Relaxed structures: C2/m NbSb2(001) on I-42d MgSiAs2(110)

7 cells of NbSb2(001) on 3 of MgSiAs2(110), with [100] along [001]; the film is strained by +4.0% and −2.2% in the plane and −0.3% along its normal. The learned potential PET-MAD placed the film on the substrate, for up to three pairs of terminations. DFT then relaxed up to 6 Å on each side of the interface, with the rest of the substrate held and the rest of the film rigid, and the same atoms of each slab alone.

The interface (66 As, 33 Mg, 28 Nb, 56 Sb and 33 Si atoms), relaxed in r2SCAN+rVV10:
216
Lattice="-8.4044 6.5733 0 -3.5095 -13.1466 0 0 0 50.4" pbc="T T F"
As -9.522 -5.946 7.247
As -2.749 -5.946 7.247
As -4.381 0.627 7.247
As -5.035 -8.98 7.68
As -6.667 -2.406 7.68
As -8.299 4.167 7.68
Mg -9.073 -3.511 8.032
Mg -2.3 -3.511 8.032
Mg -3.932 3.062 8.032
Si -11.417 -6.702 8.126
Si -4.644 -6.702 8.126
Si -6.276 -0.128 8.126
As -4.5 -12.236 9.575
As -6.131 -5.662 9.575
As -7.763 0.911 9.575
Si -4.303 -9.877 9.739
Mg -8.592 -6.565 9.664
Mg -1.819 -6.565 9.664
Si -5.935 -3.303 9.739
Mg -3.451 0.008 9.664
Si -7.567 3.27 9.739
As -10.478 -2.567 9.973
As -3.705 -2.567 9.973
As -5.337 4.006 9.973
As -5.441 -9.171 11.7
As -7.073 -2.598 11.7
As -8.705 3.976 11.7
Si -7.689 -9.861 11.877
Mg -5.159 -6.578 11.856
Si -9.32 -3.288 11.877
Si -2.547 -3.288 11.877
Mg -6.791 -0.005 11.856
Mg -0.018 -0.005 11.856
As -9.481 -5.639 11.987
As -2.708 -5.639 11.987
As -4.34 0.935 11.987
As -8.669 -8.92 13.791
As -10.301 -2.346 13.791
As -3.528 -2.346 13.791
Mg -4.325 -9.86 13.941
Si -8.527 -6.573 13.941
Si -1.755 -6.573 13.941
Mg -5.957 -3.287 13.941
Si -3.386 0 13.941
Mg -7.589 3.287 13.941
As -6.284 -5.87 14.092
As -7.916 0.703 14.092
As -1.143 0.703 14.092
As -9.671 -5.87 15.877
As -2.898 -5.87 15.877
As -4.53 0.703 15.877
Si -5.141 -6.573 16.027
Mg -9.343 -3.287 16.027
Mg -2.571 -3.287 16.027
Si -6.773 0 16.027
Si 0 0 16.027
Mg -4.202 3.287 16.027
As -5.283 -8.92 16.178
As -6.915 -2.346 16.178
As -8.546 4.227 16.178
As -4.467 -12.206 17.963
As -6.099 -5.633 17.963
As -7.731 0.94 17.963
Si -4.325 -9.86 18.114
Mg -8.527 -6.573 18.114
Mg -1.755 -6.573 18.114
Si -5.957 -3.287 18.114
Mg -3.386 0 18.114
Si -7.589 3.287 18.114
As -10.487 -2.583 18.264
As -3.714 -2.583 18.264
As -5.346 3.99 18.264
As -5.468 -9.157 20.049
As -7.1 -2.583 20.049
As -8.732 3.99 20.049
Mg -5.141 -6.573 20.2
Si -9.343 -3.287 20.2
Si -2.571 -3.287 20.2
Mg -6.773 0 20.2
Mg 0 0 20.2
Si -4.202 3.287 20.2
As -9.485 -5.633 20.35
As -2.713 -5.633 20.35
As -4.344 0.94 20.35
As -8.669 -8.92 22.136
As -10.301 -2.346 22.136
As -3.528 -2.346 22.136
Mg -4.325 -9.86 22.286
Si -8.527 -6.573 22.286
Si -1.755 -6.573 22.286
Mg -5.957 -3.287 22.286
Si -3.386 0 22.286
Mg -7.589 3.287 22.286
As -6.284 -5.87 22.437
As -7.916 0.703 22.437
As -1.143 0.703 22.437
As -2.945 -5.805 24.152
As -4.565 0.685 24.199
As -9.637 -5.912 24.289
As -5.359 -8.859 24.415
Si -5.152 -6.541 24.357
Mg -9.328 -3.301 24.399
Mg -2.526 -3.228 24.388
Si -6.787 -0.036 24.372
Mg -4.239 3.25 24.368
Si -8.4 6.532 24.363
As -6.884 -2.401 24.62
As -8.476 4.201 24.592
As -4.709 -12.163 26.127
Si -4.348 -9.856 26.24
As -7.767 0.976 26.248
Mg -1.804 -6.434 26.334
As -6.004 -5.72 26.388
Mg -8.408 -6.802 26.473
Si -5.938 -3.36 26.61
As -10.584 -2.482 26.597
As -3.706 -2.516 26.614
Mg -3.722 0.105 26.587
Si -7.474 3.31 26.561
As -5.186 3.746 26.739
As -5.493 -9.439 28.221
Si -9.595 -3.64 28.364
Si -2.351 -3.098 28.397
Mg -3.854 -12.513 28.477
Mg -4.756 -6.751 28.457
As -7.334 -2.845 28.511
As -8.51 4.335 28.458
Mg -8.024 -0.018 28.623
Si -4.117 2.726 28.594
As -9.478 -6.01 28.659
As -2.152 -5.477 28.736
As -5.185 -0.157 28.722
Nb -10.95 -7.138 30.599
Nb -8.69 -4.268 30.609
Nb -1.276 -3.46 30.62
Nb -6.478 -1.407 30.577
Nb -4.38 1.326 30.639
Nb -5.552 -8.9 30.658
Nb -3.378 -6.159 30.898
Sb -6.304 -6.144 31.015
Sb -1.92 -0.561 31.028
Sb -3.207 -10.866 31.105
Sb -8.53 -8.969 31.053
Sb -4.143 -3.357 31.074
Sb -9.405 -1.478 31.119
Sb -7.227 1.343 31.18
Sb -6.139 -10.86 32.715
Sb -9.276 -6.137 32.752
Sb -7.035 -3.305 32.763
Sb -4.864 -0.52 32.812
Sb -7.976 4.179 32.752
Sb -3.957 -8.068 32.872
Sb -1.715 -5.198 32.89
Nb -3.75 -12.748 33.278
Nb -6.864 -8.038 33.31
Nb -4.649 -5.23 33.288
Nb -9.961 -3.341 33.322
Nb -2.476 -2.389 33.306
Nb -7.736 -0.519 33.342
Nb -5.543 2.319 33.317
Sb -3.41 -10.747 35.332
Sb -8.714 -8.869 35.332
Sb -6.511 -6.052 35.332
Sb -4.307 -3.235 35.332
Sb -9.611 -1.357 35.332
Sb -2.104 -0.418 35.332
Sb -7.408 1.461 35.332
Sb -5.608 -8.974 35.794
Sb -10.912 -7.096 35.794
Sb -3.405 -6.157 35.794
Sb -8.709 -4.279 35.794
Sb -1.202 -3.34 35.794
Sb -6.506 -1.462 35.794
Sb -4.302 1.355 35.794
Nb -7.463 -9.807 37.792
Nb -5.26 -6.99 37.792
Nb -10.564 -5.112 37.792
Nb -3.057 -4.173 37.792
Nb -8.361 -2.295 37.792
Nb -0.853 -1.356 37.792
Nb -6.157 0.522 37.792
Sb -5.062 -11.7 38.379
Sb -2.859 -8.883 38.379
Sb -8.163 -7.005 38.379
Sb -5.959 -4.188 38.379
Sb -3.756 -1.371 38.379
Sb -9.06 0.507 38.379
Sb -6.856 3.324 38.379
Sb -5.84 -8.81 39.997
Sb -11.144 -6.932 39.997
Sb -3.637 -5.993 39.997
Sb -8.941 -4.115 39.997
Sb -1.433 -3.176 39.997
Sb -6.737 -1.298 39.997
Sb -4.534 1.519 39.997
Nb -3.446 -10.69 40.563
Nb -8.75 -8.811 40.563
Nb -6.546 -5.994 40.563
Nb -4.343 -3.177 40.563
Nb -9.647 -1.299 40.563
Nb -2.14 -0.36 40.563
Nb -7.443 1.518 40.563
Sb -5.363 -11.457 42.551
Sb -3.16 -8.64 42.551
Sb -8.464 -6.762 42.551
Sb -6.261 -3.945 42.551
Sb -4.057 -1.128 42.551
Sb -9.361 0.751 42.551
Sb -7.158 3.568 42.551
Sb -7.765 -9.561 43.194
Sb -5.562 -6.744 43.194
Sb -10.866 -4.866 43.194
Sb -3.358 -3.927 43.194
Sb -8.662 -2.049 43.194
Sb -1.155 -1.11 43.194
Sb -6.459 0.768 43.194

The strained slab of C2/m NbSb2(001) alone (28 Nb and 56 Sb atoms), relaxed in r2SCAN+rVV10:
84
Lattice="-8.4044 6.5733 0 -3.5095 -13.1466 0 0 0 25.6" pbc="T T F"
Sb -3.47 -10.793 6.584
Sb -8.774 -8.914 6.584
Sb -6.571 -6.097 6.584
Sb -4.367 -3.28 6.584
Sb -9.671 -1.402 6.584
Sb -2.164 -0.463 6.584
Sb -7.468 1.415 6.584
Nb -5.928 -8.87 6.686
Nb -11.232 -6.992 6.686
Nb -3.725 -6.053 6.686
Nb -9.029 -4.175 6.686
Nb -1.521 -3.236 6.686
Nb -6.825 -1.358 6.686
Nb -4.622 1.46 6.686
Sb -6.269 -10.873 8.585
Sb -4.065 -8.056 8.585
Sb -9.369 -6.178 8.585
Sb -1.862 -5.239 8.585
Sb -7.166 -3.361 8.585
Sb -4.963 -0.543 8.585
Sb -8.063 4.152 8.585
Nb -3.89 -12.736 8.98
Nb -6.991 -8.041 8.98
Nb -4.788 -5.224 8.98
Nb -10.092 -3.346 8.98
Nb -2.584 -2.407 8.98
Nb -7.888 -0.528 8.98
Nb -5.685 2.289 8.98
Sb -3.537 -10.761 11.076
Sb -8.841 -8.883 11.076
Sb -6.638 -6.066 11.076
Sb -4.434 -3.249 11.076
Sb -9.738 -1.371 11.076
Sb -2.231 -0.432 11.076
Sb -7.535 1.446 11.076
Sb -5.736 -8.989 11.537
Sb -11.039 -7.11 11.537
Sb -3.532 -6.171 11.537
Sb -8.836 -4.293 11.537
Sb -1.329 -3.354 11.537
Sb -6.633 -1.476 11.537
Sb -4.429 1.341 11.537
Nb -7.591 -9.822 13.535
Nb -5.387 -7.004 13.535
Nb -10.691 -5.126 13.535
Nb -3.184 -4.187 13.535
Nb -8.488 -2.309 13.535
Nb -0.981 -1.37 13.535
Nb -6.285 0.508 13.535
Sb -5.189 -11.714 14.122
Sb -2.986 -8.897 14.122
Sb -8.29 -7.019 14.122
Sb -6.087 -4.202 14.122
Sb -3.883 -1.385 14.122
Sb -9.187 0.493 14.122
Sb -6.984 3.31 14.122
Sb -5.967 -8.824 15.741
Sb -11.271 -6.946 15.741
Sb -3.764 -6.007 15.741
Sb -9.068 -4.129 15.741
Sb -1.561 -3.19 15.741
Sb -6.864 -1.312 15.741
Sb -4.661 1.505 15.741
Nb -3.573 -10.704 16.306
Nb -8.877 -8.826 16.306
Nb -6.673 -6.008 16.306
Nb -4.47 -3.191 16.306
Nb -9.774 -1.313 16.306
Nb -2.267 -0.374 16.306
Nb -7.571 1.504 16.306
Sb -5.49 -11.471 18.295
Sb -3.287 -8.654 18.295
Sb -8.591 -6.776 18.295
Sb -6.388 -3.959 18.295
Sb -4.184 -1.142 18.295
Sb -9.488 0.736 18.295
Sb -7.285 3.553 18.295
Sb -7.892 -9.576 18.938
Sb -5.689 -6.759 18.938
Sb -10.993 -4.88 18.938
Sb -3.486 -3.941 18.938
Sb -8.789 -2.063 18.938
Sb -1.282 -1.124 18.938
Sb -6.586 0.754 18.938

The interface (66 As, 33 Mg, 28 Nb, 56 Sb and 33 Si atoms), relaxed in r2SCAN+rVV10:
216
Lattice="-8.4044 6.5733 0 -3.5095 -13.1466 0 0 0 50.4" pbc="T T F"
As -9.522 -5.946 6.781
As -2.749 -5.946 6.781
As -4.381 0.627 6.781
As -5.035 -8.98 7.215
As -6.667 -2.406 7.215
As -8.299 4.167 7.215
Mg -9.073 -3.511 7.566
Mg -2.3 -3.511 7.566
Mg -3.932 3.062 7.566
Si -11.417 -6.702 7.66
Si -4.644 -6.702 7.66
Si -6.276 -0.128 7.66
As -4.5 -12.236 9.109
As -6.131 -5.662 9.109
As -7.763 0.911 9.109
Mg -8.592 -6.565 9.198
Mg -1.819 -6.565 9.198
Mg -3.451 0.008 9.198
Si -4.303 -9.877 9.273
Si -5.935 -3.303 9.273
Si -7.567 3.27 9.273
As -10.478 -2.567 9.507
As -3.705 -2.567 9.507
As -5.337 4.006 9.507
As -5.441 -9.171 11.234
As -7.073 -2.598 11.234
As -8.705 3.976 11.234
Si -7.689 -9.861 11.411
Mg -5.159 -6.578 11.39
Si -9.32 -3.288 11.411
Si -2.547 -3.288 11.411
Mg -6.791 -0.005 11.39
Mg -0.018 -0.005 11.39
As -9.481 -5.639 11.522
As -2.708 -5.639 11.522
As -4.34 0.935 11.522
As -8.669 -8.92 13.325
As -10.301 -2.346 13.325
As -3.528 -2.346 13.325
Mg -4.325 -9.86 13.475
Si -8.527 -6.573 13.475
Si -1.755 -6.573 13.475
Mg -5.957 -3.287 13.475
Si -3.386 0 13.475
Mg -7.589 3.287 13.475
As -6.284 -5.87 13.626
As -7.916 0.703 13.626
As -1.143 0.703 13.626
As -9.671 -5.87 15.411
As -2.898 -5.87 15.411
As -4.53 0.703 15.411
Si -5.141 -6.573 15.562
Mg -9.343 -3.287 15.562
Mg -2.571 -3.287 15.562
Si -6.773 0 15.562
Si 0 0 15.562
Mg -4.202 3.287 15.562
As -5.283 -8.92 15.712
As -6.915 -2.346 15.712
As -8.546 4.227 15.712
As -4.467 -12.206 17.497
As -6.099 -5.633 17.497
As -7.731 0.94 17.497
Si -4.325 -9.86 17.648
Mg -8.527 -6.573 17.648
Mg -1.755 -6.573 17.648
Si -5.957 -3.287 17.648
Mg -3.386 0 17.648
Si -7.589 3.287 17.648
As -10.487 -2.583 17.798
As -3.714 -2.583 17.798
As -5.346 3.99 17.798
As -5.468 -9.157 19.584
As -7.1 -2.583 19.584
As -8.732 3.99 19.584
Mg -5.141 -6.573 19.734
Si -9.343 -3.287 19.734
Si -2.571 -3.287 19.734
Mg -6.773 0 19.734
Mg 0 0 19.734
Si -4.202 3.287 19.734
As -9.485 -5.633 19.885
As -2.713 -5.633 19.885
As -4.344 0.94 19.885
As -8.669 -8.92 21.67
As -10.301 -2.346 21.67
As -3.528 -2.346 21.67
Mg -4.325 -9.86 21.82
Si -8.527 -6.573 21.82
Si -1.755 -6.573 21.82
Mg -5.957 -3.287 21.82
Si -3.386 0 21.82
Mg -7.589 3.287 21.82
As -6.284 -5.87 21.971
As -7.916 0.703 21.971
As -1.143 0.703 21.971
As -9.671 -5.875 23.744
As -2.957 -5.842 23.687
As -4.471 0.701 23.783
Si -3.505 -13.126 23.946
Si -5.175 -6.605 23.913
Mg -9.302 -3.315 23.866
Mg -2.515 -3.295 23.853
Si -6.729 0.039 23.898
Mg -4.234 3.31 23.936
As -6.907 -2.299 24.044
As -5.271 -8.972 24.113
As -8.533 4.248 24.089
As -6.186 -5.595 25.784
Mg -10.105 -0.025 25.769
As -7.711 0.966 25.817
Si -5.855 -3.261 25.906
Si -4.254 -9.928 26.046
Mg -3.219 -0.032 25.981
As -4.25 -12.312 26.052
Mg -8.7 -6.356 26.123
As -3.604 -2.656 26.109
As -10.423 -2.564 26.078
Si -7.638 3.313 26.057
As -5.413 4.136 26.12
As -5.525 -9.103 27.929
As -6.78 -2.478 27.917
Mg -5.253 -6.495 28.037
As -2.772 -6.038 28.002
Si -2.746 -3.697 28.04
Si -9.131 -2.975 28.026
Mg -6.714 0.09 28.046
As -4.323 1.019 28.074
Si -4.33 3.349 28.077
As -8.921 3.849 28.121
As -9.425 -5.239 28.424
Mg -11.747 -6.609 28.696
Sb -9.879 -1.048 29.731
Sb -4.087 -10.301 29.802
Sb -9.381 -8.447 29.774
Sb -7.298 -5.904 29.816
Sb -4.689 -3.221 29.784
Sb -2.708 -0.08 29.786
Sb -7.754 2.025 29.753
Nb -4.781 -12.043 31.833
Nb -2.601 -9.24 31.84
Nb -5.705 -4.618 31.926
Nb -3.461 -1.701 31.863
Nb -8.71 0.178 31.909
Nb -7.889 -7.439 32.016
Nb -6.524 3.002 32
Sb -4.987 -7.395 32.239
Sb -2.763 -4.558 32.189
Sb -8.084 -2.682 32.211
Sb -5.847 0.167 32.204
Sb -7.149 -10.211 32.297
Sb -10.307 -5.47 32.282
Sb -0.572 -1.699 32.27
Sb -2.076 -7.371 33.949
Sb -4.252 -10.201 33.991
Sb -7.383 -5.505 34.045
Sb -5.179 -2.662 33.952
Sb -2.935 0.142 33.995
Sb -8.275 2.033 34.024
Sb -9.575 -8.312 34.093
Nb -4.479 -5.488 34.446
Nb -7.574 -0.785 34.435
Nb -3.557 -13.008 34.514
Nb -6.63 -8.335 34.515
Nb -9.75 -3.608 34.501
Nb -2.272 -2.695 34.479
Nb -5.34 1.995 34.505
Sb -7.003 -10.298 36.533
Sb -4.8 -7.48 36.533
Sb -10.103 -5.602 36.533
Sb -2.596 -4.663 36.533
Sb -7.9 -2.785 36.533
Sb -5.697 0.032 36.533
Sb -8.797 4.727 36.533
Sb -4.805 -12.07 36.994
Sb -2.601 -9.253 36.994
Sb -7.905 -7.375 36.994
Sb -5.702 -4.558 36.994
Sb -3.499 -1.741 36.994
Sb -8.802 0.137 36.994
Sb -6.599 2.954 36.994
Nb -8.248 -9.36 38.997
Nb -6.045 -6.543 38.997
Nb -11.349 -4.665 38.997
Nb -3.841 -3.726 38.997
Nb -9.145 -1.848 38.997
Nb -1.638 -0.909 38.997
Nb -6.942 0.969 38.997
Sb -5.325 -9.377 39.529
Sb -10.629 -7.499 39.529
Sb -3.122 -6.56 39.529
Sb -8.425 -4.682 39.529
Sb -6.222 -1.865 39.529
Sb -4.019 0.952 39.529
Sb -9.323 2.83 39.529
Sb -4.544 -12.255 41.256
Sb -7.644 -7.56 41.256
Sb -5.441 -4.743 41.256
Sb -10.745 -2.865 41.256
Sb -3.238 -1.926 41.256
Sb -8.542 -0.048 41.256
Sb -6.338 2.769 41.256
Nb -6.923 -10.397 41.686
Nb -4.72 -7.58 41.686
Nb -10.024 -5.702 41.686
Nb -2.517 -4.763 41.686
Nb -7.821 -2.885 41.686
Nb -5.617 -0.067 41.686
Nb -8.718 4.628 41.686
Sb -5.128 -9.523 43.63
Sb -10.432 -7.644 43.63
Sb -2.924 -6.705 43.63
Sb -8.228 -4.827 43.63
Sb -6.025 -2.01 43.63
Sb -3.822 0.807 43.63
Sb -9.125 2.685 43.63

The strained slab of C2/m NbSb2(001) alone (28 Nb and 56 Sb atoms), relaxed in r2SCAN+rVV10:
84
Lattice="-8.4044 6.5733 0 -3.5095 -13.1466 0 0 0 26.88" pbc="T T F"
Sb -6.222 -6.36 6.616
Sb -1.71 -0.679 6.629
Sb -7.156 1.056 6.632
Sb -4.549 -9.967 6.691
Sb -9.828 -8.137 6.696
Sb -2.34 -7.123 6.701
Sb -5.364 -2.451 6.692
Nb -2.575 -9.222 8.537
Nb -7.917 -7.415 8.544
Nb -5.614 -4.476 8.549
Nb -3.447 -1.814 8.548
Nb -4.691 -11.976 8.586
Nb -8.815 0.062 8.582
Nb -6.463 2.987 8.551
Sb -7.13 -10.168 9.034
Sb -10.23 -5.469 9.024
Sb -2.747 -4.57 9.036
Sb -8.061 -2.693 9.02
Sb -5.743 0.064 9.036
Sb -8.84 4.766 9.042
Sb -4.866 -7.431 9.06
Sb -7.307 -5.52 10.666
Sb -2.893 0.108 10.667
Sb -8.194 1.985 10.667
Sb -4.16 -10.193 10.758
Sb -9.493 -8.349 10.754
Sb -2.017 -7.45 10.759
Sb -5.088 -2.714 10.752
Nb -3.505 -13.024 11.194
Nb -6.611 -8.335 11.218
Nb -4.405 -5.514 11.214
Nb -2.201 -2.701 11.217
Nb -7.515 -0.825 11.192
Nb -5.299 1.992 11.219
Nb -9.68 -3.659 11.266
Sb -6.949 -10.322 13.247
Sb -4.746 -7.504 13.247
Sb -10.049 -5.626 13.247
Sb -2.542 -4.687 13.247
Sb -7.846 -2.809 13.247
Sb -5.643 0.008 13.247
Sb -8.743 4.703 13.247
Sb -4.751 -12.094 13.708
Sb -2.547 -9.277 13.708
Sb -7.851 -7.399 13.708
Sb -5.648 -4.582 13.708
Sb -3.445 -1.765 13.708
Sb -8.748 0.113 13.708
Sb -6.545 2.93 13.708
Nb -8.194 -9.384 15.71
Nb -5.991 -6.567 15.71
Nb -11.295 -4.689 15.71
Nb -3.787 -3.75 15.71
Nb -9.091 -1.872 15.71
Nb -1.584 -0.933 15.71
Nb -6.888 0.945 15.71
Sb -5.271 -9.401 16.243
Sb -10.575 -7.523 16.243
Sb -3.067 -6.584 16.243
Sb -8.371 -4.706 16.243
Sb -6.168 -1.889 16.243
Sb -3.965 0.928 16.243
Sb -9.269 2.806 16.243
Sb -4.49 -12.279 17.97
Sb -7.59 -7.584 17.97
Sb -5.387 -4.767 17.97
Sb -10.691 -2.889 17.97
Sb -3.184 -1.95 17.97
Sb -8.488 -0.072 17.97
Sb -6.284 2.746 17.97
Nb -6.869 -10.421 18.4
Nb -4.666 -7.604 18.4
Nb -9.97 -5.726 18.4
Nb -2.463 -4.787 18.4
Nb -7.767 -2.908 18.4
Nb -5.563 -0.091 18.4
Nb -8.664 4.604 18.4
Sb -5.074 -9.546 20.344
Sb -10.378 -7.668 20.344
Sb -2.87 -6.729 20.344
Sb -8.174 -4.851 20.344
Sb -5.971 -2.034 20.344
Sb -3.768 0.783 20.344
Sb -9.072 2.661 20.344

The interface (66 As, 33 Mg, 28 Nb, 56 Sb and 33 Si atoms), relaxed in r2SCAN+rVV10:
216
Lattice="-8.4044 6.5733 0 -3.5095 -13.1466 0 0 0 50.4" pbc="T T F"
As -9.522 -5.946 7.331
As -2.749 -5.946 7.331
As -4.381 0.627 7.331
As -5.035 -8.98 7.765
As -6.667 -2.406 7.765
As -8.299 4.167 7.765
Mg -9.073 -3.511 8.116
Mg -2.3 -3.511 8.116
Mg -3.932 3.062 8.116
Si -11.417 -6.702 8.21
Si -4.644 -6.702 8.21
Si -6.276 -0.128 8.21
As -4.5 -12.236 9.659
Mg -8.592 -6.565 9.748
Mg -1.819 -6.565 9.748
As -6.131 -5.662 9.659
Mg -3.451 0.008 9.748
As -7.763 0.911 9.659
Si -4.303 -9.877 9.823
Si -5.935 -3.303 9.823
Si -7.567 3.27 9.823
As -10.478 -2.567 10.057
As -3.705 -2.567 10.057
As -5.337 4.006 10.057
As -5.441 -9.171 11.784
As -7.073 -2.598 11.784
As -8.705 3.976 11.784
Mg -5.159 -6.578 11.94
Mg -6.791 -0.005 11.94
Mg -0.018 -0.005 11.94
Si -7.689 -9.861 11.961
Si -9.32 -3.288 11.961
Si -2.547 -3.288 11.961
As -9.481 -5.639 12.072
As -2.708 -5.639 12.072
As -4.34 0.935 12.072
As -8.669 -8.92 13.875
As -10.301 -2.346 13.875
As -3.528 -2.346 13.875
Mg -4.325 -9.86 14.025
Si -8.527 -6.573 14.025
Si -1.755 -6.573 14.025
Mg -5.957 -3.287 14.025
Si -3.386 0 14.025
Mg -7.589 3.287 14.025
As -6.284 -5.87 14.176
As -7.916 0.703 14.176
As -1.143 0.703 14.176
As -9.671 -5.87 15.961
As -2.898 -5.87 15.961
As -4.53 0.703 15.961
Si -5.141 -6.573 16.112
Mg -9.343 -3.287 16.112
Mg -2.571 -3.287 16.112
Si -6.773 0 16.112
Si 0 0 16.112
Mg -4.202 3.287 16.112
As -5.283 -8.92 16.262
As -6.915 -2.346 16.262
As -8.546 4.227 16.262
As -4.467 -12.206 18.048
As -6.099 -5.633 18.048
As -7.731 0.94 18.048
Si -4.325 -9.86 18.198
Mg -8.527 -6.573 18.198
Mg -1.755 -6.573 18.198
Si -5.957 -3.287 18.198
Mg -3.386 0 18.198
Si -7.589 3.287 18.198
As -10.487 -2.583 18.348
As -3.714 -2.583 18.348
As -5.346 3.99 18.348
As -5.468 -9.157 20.134
As -7.1 -2.583 20.134
As -8.732 3.99 20.134
Mg -5.141 -6.573 20.284
Si -9.343 -3.287 20.284
Si -2.571 -3.287 20.284
Mg -6.773 0 20.284
Mg 0 0 20.284
Si -4.202 3.287 20.284
As -9.485 -5.633 20.435
As -2.713 -5.633 20.435
As -4.344 0.94 20.435
As -8.669 -8.92 22.22
As -10.301 -2.346 22.22
As -3.528 -2.346 22.22
Mg -4.325 -9.86 22.37
Si -8.527 -6.573 22.37
Si -1.755 -6.573 22.37
Mg -5.957 -3.287 22.37
Si -3.386 0 22.37
Mg -7.589 3.287 22.37
As -6.284 -5.87 22.521
As -7.916 0.703 22.521
As -1.143 0.703 22.521
As -9.711 -5.861 24.278
As -4.536 0.702 24.314
Mg -7.702 -9.864 24.446
Si -5.105 -6.567 24.423
As -2.842 -5.888 24.378
Mg -9.324 -3.282 24.444
Si -0.017 -0.064 24.432
As -5.288 -8.898 24.549
Mg -2.607 -3.259 24.514
Si -6.775 -0.003 24.465
As -6.904 -2.338 24.582
As -8.532 4.156 24.644
As -4.54 -12.198 26.284
As -6.127 -5.593 26.287
Si -4.287 -9.871 26.43
Mg -8.517 -6.605 26.447
Si -6.007 -3.26 26.549
As -7.597 0.876 26.51
Mg -3.47 0.123 26.643
Si -7.561 3.243 26.619
As -10.446 -2.649 26.711
Mg -10.034 -0.074 26.674
As -5.317 4.005 26.695
As -3.787 -2.461 26.756
Mg -5.026 -6.607 28.336
Mg -8.389 6.554 28.4
Si -7.471 -9.683 28.527
As -5.189 -9.211 28.462
Si -9.327 -3.731 28.482
Si -2.582 -3.299 28.593
As -7.116 -2.837 28.561
As -8.701 3.94 28.573
As -9.414 -6.015 28.832
Mg -6.756 -0.169 28.825
As -2.706 -5.591 28.908
As -4.179 1.209 29.023
Sb -10.436 -3.199 30.84
Sb -7.851 -8.421 30.933
Sb -5.899 -6.03 30.929
Sb -6.464 1.986 30.89
Sb -3.156 -2.326 30.981
Sb -8.789 -0.846 31.037
Sb -1.249 -0.097 30.986
Sb -5.695 -0.982 31.492
Sb -4.647 -8.616 31.64
Sb -9.962 -6.606 31.552
Sb -2.548 -5.739 31.591
Sb -3.372 1.597 31.608
Sb -7.684 -3.909 31.663
Sb -8.6 3.567 31.759
Nb -6.656 -9.367 33.41
Nb -4.514 -6.522 33.447
Nb -9.724 -4.586 33.425
Nb -2.26 -3.651 33.431
Nb -7.529 -1.802 33.479
Nb -5.36 1.001 33.453
Nb -8.417 5.716 33.466
Sb -4.232 -11.194 34.034
Sb -5.145 -3.682 34.037
Sb -6.031 3.816 34.04
Sb -7.37 -6.519 34.073
Sb -10.454 -1.806 34.077
Sb -2.941 -0.86 34.099
Sb -8.241 1.021 34.058
Sb -5.027 -8.348 35.643
Sb -2.826 -5.509 35.638
Sb -3.714 1.996 35.649
Sb -10.315 -6.433 35.661
Sb -8.111 -3.648 35.658
Sb -5.909 -0.814 35.663
Sb -9.016 3.876 35.662
Nb -7.903 -8.341 36.241
Nb -5.7 -5.524 36.241
Nb -11.004 -3.646 36.241
Nb -3.497 -2.707 36.241
Nb -8.801 -0.829 36.241
Nb -1.293 0.11 36.241
Nb -6.597 1.989 36.241
Sb -4.444 -11.029 38.24
Sb -2.241 -8.211 38.24
Sb -7.545 -6.333 38.24
Sb -5.341 -3.516 38.24
Sb -3.138 -0.699 38.24
Sb -8.442 1.179 38.24
Sb -6.238 3.996 38.24
Sb -6.694 -9.322 38.701
Sb -4.491 -6.505 38.701
Sb -9.795 -4.627 38.701
Sb -2.287 -3.688 38.701
Sb -7.591 -1.81 38.701
Sb -5.388 1.007 38.701
Sb -8.488 5.702 38.701
Nb -3.216 -12.029 40.762
Nb -6.316 -7.333 40.762
Nb -4.113 -4.516 40.762
Nb -9.417 -2.638 40.762
Nb -1.91 -1.699 40.762
Nb -7.214 0.179 40.762
Nb -5.01 2.996 40.762
Sb -3.963 -9.174 41.173
Sb -9.267 -7.296 41.173
Sb -1.76 -6.357 41.173
Sb -7.064 -4.479 41.173
Sb -4.86 -1.661 41.173
Sb -2.657 1.156 41.173
Sb -7.961 3.034 41.173
Nb -4.366 -11.126 43.109
Sb -6.793 -9.227 43.092
Nb -7.467 -6.431 43.109
Sb -4.59 -6.41 43.092
Sb -9.893 -4.532 43.092
Nb -5.263 -3.613 43.109
Sb -2.386 -3.593 43.092
Nb -10.567 -1.735 43.109
Sb -7.69 -1.715 43.092
Nb -3.06 -0.796 43.109
Nb -8.364 1.082 43.109
Sb -5.487 1.102 43.092
Nb -6.161 3.899 43.109
Sb -8.587 5.797 43.092
